Relaxed structures: Fm-3m NbN(100) on F-43m ErNiSb(100)

4 cells of NbN(100) on 2 of ErNiSb(100), with [01-1] along [001]; the film is strained by +0.4% and +0.4% in the plane and +0.1% along its normal. The learned potential PET-MAD placed the film on the substrate, for up to three pairs of terminations. DFT then relaxed up to 6 Å on each side of the interface, with the rest of the substrate held and the rest of the film rigid, and the same atoms of each slab alone.

The interface (16 Er, 24 N, 24 Nb, 16 Ni and 16 Sb atoms), relaxed in r2SCAN+rVV10:
96
Lattice="4.4206 4.4206 0 -4.4206 4.4206 0 0 0 51.2" pbc="T T F"
Ni 0.001 6.634 6.872
Sb -0.002 8.832 8.05
Er -2.128 2.213 8.082
Er 2.125 2.214 8.082
Sb -0.003 4.434 8.052
Ni -2.21 4.424 9.667
Ni 2.21 4.423 9.667
Sb -2.205 2.211 11.234
Sb 2.2 2.211 11.235
Er -0.002 4.428 11.237
Er -0.001 8.835 11.237
Ni 0 2.21 12.822
Ni 0 6.631 12.822
Sb 0 0 14.385
Er -2.21 2.21 14.385
Er 2.21 2.21 14.385
Sb 0 4.421 14.385
Ni -2.21 4.421 15.948
Ni 2.21 4.421 15.948
Er 0 0 17.511
Sb -2.21 2.21 17.511
Sb 2.21 2.21 17.511
Er 0 4.421 17.511
Ni 0 2.21 19.073
Ni 0 6.631 19.073
Sb 0 0 20.636
Er -2.21 2.21 20.636
Er 2.21 2.21 20.636
Sb 0 4.421 20.636
Ni -2.21 4.421 22.199
Ni 2.21 4.421 22.199
Er 0 0 23.762
Sb -2.21 2.21 23.762
Sb 2.21 2.21 23.762
Er 0 4.421 23.762
Ni 0 2.21 25.325
Ni 0 6.631 25.325
Er -2.201 2.21 26.885
Er 2.201 2.21 26.881
Sb 0 4.43 26.886
Sb 0 8.832 26.882
Ni -2.205 4.418 28.442
Ni 2.208 4.422 28.442
Sb -2.098 2.213 30.007
Sb 2.105 2.207 29.989
Er 0.004 4.581 30.005
Er 0.002 8.679 29.987
Ni 0.037 2.204 31.504
N 2.232 4.456 33.018
N -0.07 6.569 32.964
Nb 2.26 2.306 33.197
Nb 2.05 6.586 33.226
N -0.042 2.174 33.342
N -2.233 4.383 33.293
Nb 0.071 4.428 33.326
Nb -0.032 8.732 33.317
Nb 2.109 4.306 35.274
N -2.153 6.506 35.339
Nb 0.048 6.643 35.294
N -0.12 4.446 35.421
N 4.31 4.463 35.397
N 2.282 6.521 35.354
Nb 0.09 2.255 35.466
Nb -2.333 4.291 35.462
N 2.296 4.5 37.517
N -0.12 6.527 37.519
N -0.142 2.098 37.601
Nb 2.071 2.321 37.571
Nb 0.124 4.309 37.631
N -2.116 4.524 37.623
Nb 2.071 6.737 37.567
Nb 0.096 8.708 37.613
Nb -0.047 2.192 39.747
N 2.163 2.192 39.747
Nb -2.257 4.402 39.747
N -0.047 4.402 39.747
Nb 2.163 4.402 39.747
N 4.374 4.402 39.747
Nb -0.047 6.612 39.747
N 2.164 6.612 39.747
N -0.042 2.195 41.909
N -2.252 4.406 41.909
N 2.168 4.406 41.909
N -0.042 6.616 41.909
Nb 2.169 2.196 42.092
Nb -0.041 4.406 42.092
Nb 4.38 4.406 42.092
Nb 2.169 6.617 42.092
Nb -0.039 2.195 44.014
Nb -2.249 4.405 44.014
Nb 2.171 4.405 44.014
Nb -0.039 6.615 44.014
N 2.173 2.195 44.287
N -0.037 4.406 44.287
N 4.383 4.406 44.287
N 2.173 6.616 44.287

The strained slab of Fm-3m NbN(100) alone (24 N and 24 Nb atoms), relaxed in r2SCAN+rVV10:
48
Lattice="4.4206 4.4206 0 -4.4206 4.4206 0 0 0 25.6" pbc="T T F"
N -0.05 2.074 7.152
N -2.287 4.313 7.155
N 2.134 4.312 7.156
N -0.05 6.494 7.152
Nb -0.087 4.269 7.456
Nb -2.251 6.542 7.457
Nb 2.17 6.542 7.457
Nb -0.087 8.689 7.456
Nb -0.154 2.178 9.447
Nb -0.154 6.599 9.447
Nb -2.181 4.194 9.45
Nb 2.24 4.194 9.45
N -4.388 4.394 9.513
N 0.033 4.394 9.513
N -2.366 6.401 9.514
N 2.054 6.401 9.514
N 0.035 1.998 11.648
N -2.368 4.401 11.649
N 2.053 4.401 11.649
N 0.035 6.419 11.648
Nb -2.161 2.206 11.714
Nb -0.173 4.194 11.713
Nb -2.161 6.626 11.714
Nb -0.173 8.614 11.713
Nb -0.061 2.079 13.852
Nb -2.271 4.289 13.852
N -0.061 4.289 13.852
Nb 2.15 4.289 13.852
N -2.271 6.5 13.852
Nb -0.061 6.5 13.852
N 2.15 6.5 13.852
N -0.061 8.71 13.852
N -0.056 2.083 16.015
N -2.266 4.293 16.015
N 2.154 4.293 16.015
N -0.056 6.503 16.015
Nb -0.055 4.294 16.197
Nb -2.265 6.504 16.197
Nb 2.156 6.504 16.197
Nb -0.055 8.714 16.197
Nb -0.053 2.082 18.119
Nb -2.263 4.293 18.119
Nb 2.158 4.293 18.119
Nb -0.053 6.503 18.119
N -0.051 4.293 18.393
N -2.262 6.503 18.393
N 2.159 6.503 18.393
N -0.051 8.713 18.393
